Relaxed structures from a DFT study of an O vacancy holding one H in amorphous InGaZnO4 (cooled at 3 K/ps)

They can include metastable forms and reference structures, such as a clean host or a free molecule. Learned potentials proposed many of the starting structures, and made any amorphous part.

A periodic cell (Ga24HIn24O95Zn24, charge +1), relaxed in r2SCAN:
168
Lattice="12.854 0 0 0 12.854 0 0 0 12.854" pbc="T T T"
O 0.234 7.842 0.099
In 6.149 11.886 0.405
O 10.311 0.245 0.498
O 12.605 2.36 0.551
O 5.156 2.793 0.639
Zn 1.241 6.159 0.762
In 11.77 11.595 0.776
O 1.825 12.723 0.808
Ga 11.926 4.047 0.862
Ga 1.774 8.834 1.023
O 10.549 9.977 0.992
O 7.942 10.898 1.037
O 7.409 6.886 1.147
O 10.329 7.17 1.087
In 5.545 5.995 1.244
Ga 11.695 8.52 1.193
In 3.669 0.925 1.298
O 0.365 10.086 1.311
O 7.919 2.626 1.491
O 2.491 2.688 1.468
Zn 9.735 1.754 1.553
In 7.093 8.912 1.625
Zn 8.617 4.528 1.689
O 3.513 5.259 1.702
O 2.922 10.125 1.787
O 10.451 3.617 1.91
O 0.134 5.102 1.887
O 5.577 0.394 2.046
O 4.956 7.901 2.095
In 0.791 1.631 2.186
O 1.777 7.417 2.273
O 5.817 10.481 2.448
O 12.529 12.608 2.501
In 6.016 2.611 2.61
Zn 9.023 10.826 2.683
In 1.464 11.367 2.663
O 6.178 4.751 2.788
Ga 4.323 9.524 2.759
Zn 3.461 6.811 2.951
Zn 2.949 3.958 3.114
O 11.894 8.223 3.096
O 8.653 8.897 3.096
O 2.369 0.368 3.155
In 10.028 7.033 3.224
O 10.228 1.141 3.394
O 8.715 5.431 3.434
Zn 6.091 12.104 3.586
O 4.188 2.572 3.696
In 0.383 6.294 3.674
O 12.839 2.559 3.886
Ga 11.401 12.678 3.94
In 11.033 3.623 3.975
O 7.973 12.073 3.995
Ga 7.013 5.7 4.133
O 10.536 10.986 4.083
O 11.374 5.632 4.285
Ga 3.492 1.058 4.423
O 0.563 10.436 4.425
O 6.777 2.04 4.454
O 1.834 4.756 4.547
Ga 11.631 9.437 4.544
O 3.725 9.493 4.513
In 8.591 1.274 4.636
O 4.091 6.413 4.669
O 6.796 7.467 4.695
O 4.553 12.435 4.778
Zn 8.339 8.545 5.007
O 10.258 8.002 5.228
Zn 1.901 9.135 5.19
O 1.242 7.372 5.272
O 9.865 2.876 5.548
Zn 1 3.039 5.498
Zn 8.963 11.376 5.516
O 12.121 0.146 5.603
In 4.99 8.075 5.652
O 2.39 1.568 5.796
O 6.678 4.893 5.759
Ga 2.613 6.162 5.77
Zn 6.247 3.031 5.963
Ga 4.027 11.221 6.043
O 9.191 0.241 6.381
O 11.811 9.83 6.407
Zn 10.882 1.276 6.512
O 5.38 10.059 6.455
In 0.311 11.441 6.456
Zn 10.628 6.679 6.603
O 8.617 9.794 6.559
O 2.305 10.621 6.618
H 1.327 4.694 7.085
O 3.496 7.423 7.062
O 4.898 2.623 7.226
Ga 3.467 1.518 7.282
O 11.269 5.067 7.337
Ga 6.879 5.883 7.276
O 1.992 5.353 7.37
In 9.447 3.925 7.479
O 6.276 7.66 7.484
Ga 10.325 9.586 7.492
O 3.955 12.556 7.516
O 7.661 2.673 7.596
Ga 12.476 3.704 7.636
O 8.67 5.897 7.589
In 6.859 9.778 7.805
Zn 8.069 0.767 7.897
O 11.062 2.389 8.032
O 10.311 7.94 8.288
O 6.962 11.983 8.253
O 2.414 2.264 8.54
O 10.293 11.103 8.498
O 5.819 5.153 8.64
Zn 1.694 6.93 8.587
O 0.598 11.998 8.553
In 4.641 7.004 8.77
In 2.383 10.755 8.821
Ga 5.255 12.298 8.865
In 6.012 2.989 8.956
O 1.908 8.762 9.162
In 0.793 1.349 9.344
Zn 8.789 6.979 9.272
Zn 2.635 4.016 9.442
O 0.482 3.791 9.509
Zn 8.622 11.446 9.52
O 8.943 0.719 9.642
O 4.363 10.845 9.571
O 5.217 1.08 9.69
O 9.727 3.9 9.668
O 3.096 5.925 9.72
O 7.611 9.711 9.689
Ga 10.221 2.085 9.79
O 0.197 6.74 10.044
Zn 11.306 7.733 10
In 11.668 11.481 10.034
O 11.801 1 10.164
O 7.192 6.994 10.339
O 4.852 8.246 10.474
O 11.984 9.472 10.549
O 2.176 0.511 10.672
O 6.814 3.524 10.761
Zn 6.389 5.376 10.848
Ga 3.872 1.239 10.947
Ga 0.3 5.078 10.862
O 9.921 6.664 10.934
O 3.577 3.051 10.961
In 0.965 8.657 11.038
Ga 6.715 8.714 10.998
Ga 4.032 9.788 11.248
O 2.263 10.583 11.166
O 9.721 11.531 11.195
Ga 9.935 4.765 11.25
Zn 3.439 6.683 11.498
O 9.862 2.14 11.697
Ga 9.141 0.373 11.754
O 12.676 12.095 11.836
O 11.687 4.628 11.948
O 1.778 5.207 12.04
Ga 1.691 12.147 11.966
Zn 11.726 1.316 12.127
O 7.371 0.436 12.21
O 4.912 5.575 12.159
O 5.636 10.066 12.166
O 4.376 0.106 12.337
O 2.793 8.351 12.293
O 8.116 8.644 12.302
In 6.961 2.451 12.46
Zn 9.167 10.233 12.49
O 8.705 5.026 12.612
Ga 8.897 6.952 12.714
In 3.438 3.955 12.828

A periodic cell (Ga24HIn24O95Zn24, charge +1), relaxed in HSE06:
168
Lattice="12.854 0 0 0 12.854 0 0 0 12.854" pbc="T T T"
In 3.423 3.959 0.001
O 0.206 7.872 0.1
In 6.149 11.888 0.382
O 10.309 0.236 0.498
O 12.607 2.341 0.563
O 5.141 2.788 0.657
Zn 1.161 6.183 0.736
In 11.777 11.609 0.784
O 1.854 12.703 0.805
Ga 11.92 4.021 0.865
Ga 1.763 8.831 1.031
O 10.554 10.008 1
O 7.919 10.895 1.04
O 7.379 6.919 1.118
O 10.312 7.204 1.096
Ga 11.679 8.544 1.205
In 3.673 0.928 1.293
In 5.542 6 1.256
O 0.367 10.101 1.31
O 7.906 2.622 1.463
O 2.489 2.672 1.475
Zn 9.727 1.739 1.56
In 7.098 8.917 1.636
Zn 8.621 4.516 1.685
O 3.545 5.232 1.727
O 2.904 10.099 1.825
O 10.451 3.597 1.923
O 0.116 5.093 1.878
O 5.574 0.377 2.023
O 4.935 7.884 2.1
In 0.795 1.633 2.197
O 1.758 7.397 2.257
O 5.813 10.45 2.449
O 12.535 12.613 2.502
In 6.024 2.617 2.609
Zn 9.008 10.833 2.692
In 1.463 11.372 2.655
O 6.206 4.754 2.779
Ga 4.321 9.504 2.768
Zn 3.445 6.797 2.945
Zn 2.973 3.945 3.132
O 11.885 8.241 3.099
O 8.648 8.904 3.098
O 2.358 0.365 3.152
In 10.043 7.038 3.227
O 10.216 1.111 3.398
O 8.717 5.461 3.414
Zn 6.087 12.085 3.561
O 4.205 2.542 3.683
In 0.396 6.272 3.668
O 12.833 2.558 3.884
Ga 11.409 12.674 3.942
In 11.043 3.63 3.976
O 7.964 12.076 4.003
Ga 7.024 5.706 4.132
O 10.539 10.991 4.09
O 11.387 5.63 4.25
Ga 3.494 1.039 4.411
O 6.81 2.074 4.442
O 0.565 10.445 4.424
O 1.837 4.759 4.541
Ga 11.624 9.441 4.544
O 3.741 9.474 4.523
In 8.596 1.271 4.638
O 4.081 6.42 4.673
O 6.792 7.465 4.706
O 4.544 12.412 4.756
Zn 8.341 8.543 5.004
O 1.249 7.376 5.244
O 10.255 7.992 5.229
Zn 1.908 9.142 5.167
O 9.875 2.881 5.535
Zn 1.006 3.033 5.498
Zn 8.971 11.386 5.515
O 12.127 0.136 5.606
In 4.991 8.065 5.659
O 2.423 1.584 5.787
O 6.692 4.906 5.759
Ga 2.61 6.176 5.768
Zn 6.259 3.044 5.961
Ga 4.039 11.224 6.048
O 9.195 0.253 6.376
O 11.806 9.836 6.404
In 0.314 11.431 6.444
Zn 10.889 1.294 6.494
O 5.375 10.05 6.469
Zn 10.606 6.69 6.64
O 8.618 9.802 6.559
O 2.311 10.637 6.616
H 1.315 4.724 7.074
O 3.514 7.418 7.067
O 4.916 2.639 7.236
Ga 3.485 1.539 7.278
O 11.262 5.058 7.328
Ga 6.882 5.886 7.28
O 1.973 5.38 7.354
In 9.456 3.921 7.491
O 6.278 7.657 7.491
Ga 10.324 9.592 7.491
O 3.99 12.582 7.482
O 7.675 2.677 7.606
O 8.668 5.885 7.606
Ga 12.475 3.707 7.662
In 6.862 9.78 7.795
Zn 8.086 0.763 7.904
O 11.051 2.394 8.032
O 10.306 7.952 8.293
O 6.959 11.985 8.264
O 2.408 2.244 8.54
O 10.297 11.094 8.51
O 0.612 11.976 8.537
O 5.827 5.154 8.644
Zn 1.69 6.919 8.608
In 4.643 6.996 8.77
In 2.372 10.725 8.807
Ga 5.249 12.312 8.853
In 6.038 2.994 8.953
O 1.898 8.758 9.168
In 0.818 1.275 9.311
Zn 8.782 6.969 9.287
O 0.487 3.821 9.511
Zn 2.611 3.997 9.478
O 4.334 10.869 9.549
Zn 8.619 11.435 9.527
O 8.958 0.721 9.646
O 5.2 1.095 9.678
O 9.733 3.896 9.684
O 3.104 5.919 9.719
O 7.594 9.706 9.673
Ga 10.242 2.08 9.787
Zn 11.309 7.747 10.003
In 11.656 11.48 10.045
O 11.832 0.98 10.13
O 0.197 6.751 10.068
O 7.184 6.986 10.358
O 4.848 8.255 10.46
O 12.004 9.485 10.537
O 2.179 0.494 10.674
O 6.779 3.508 10.782
Ga 3.862 1.244 10.942
Ga 0.297 5.085 10.871
Zn 6.37 5.37 10.867
O 9.927 6.672 10.931
O 3.534 3.043 11.001
In 0.967 8.666 11.042
Ga 6.715 8.713 10.992
Ga 4.034 9.8 11.218
O 2.267 10.577 11.167
O 9.719 11.533 11.195
Ga 9.945 4.781 11.253
Zn 3.427 6.676 11.504
Ga 9.154 0.379 11.748
O 9.919 2.116 11.682
O 12.675 12.101 11.843
O 11.691 4.627 11.958
Ga 1.691 12.136 11.967
Zn 11.752 1.3 12.114
O 1.773 5.216 12.05
O 5.627 10.089 12.137
O 7.384 0.434 12.204
O 4.898 5.574 12.183
O 4.398 0.138 12.334
O 2.763 8.343 12.293
O 8.123 8.655 12.283
In 6.906 2.417 12.464
Zn 9.163 10.245 12.507
O 8.728 5.051 12.62
Ga 8.892 6.969 12.717
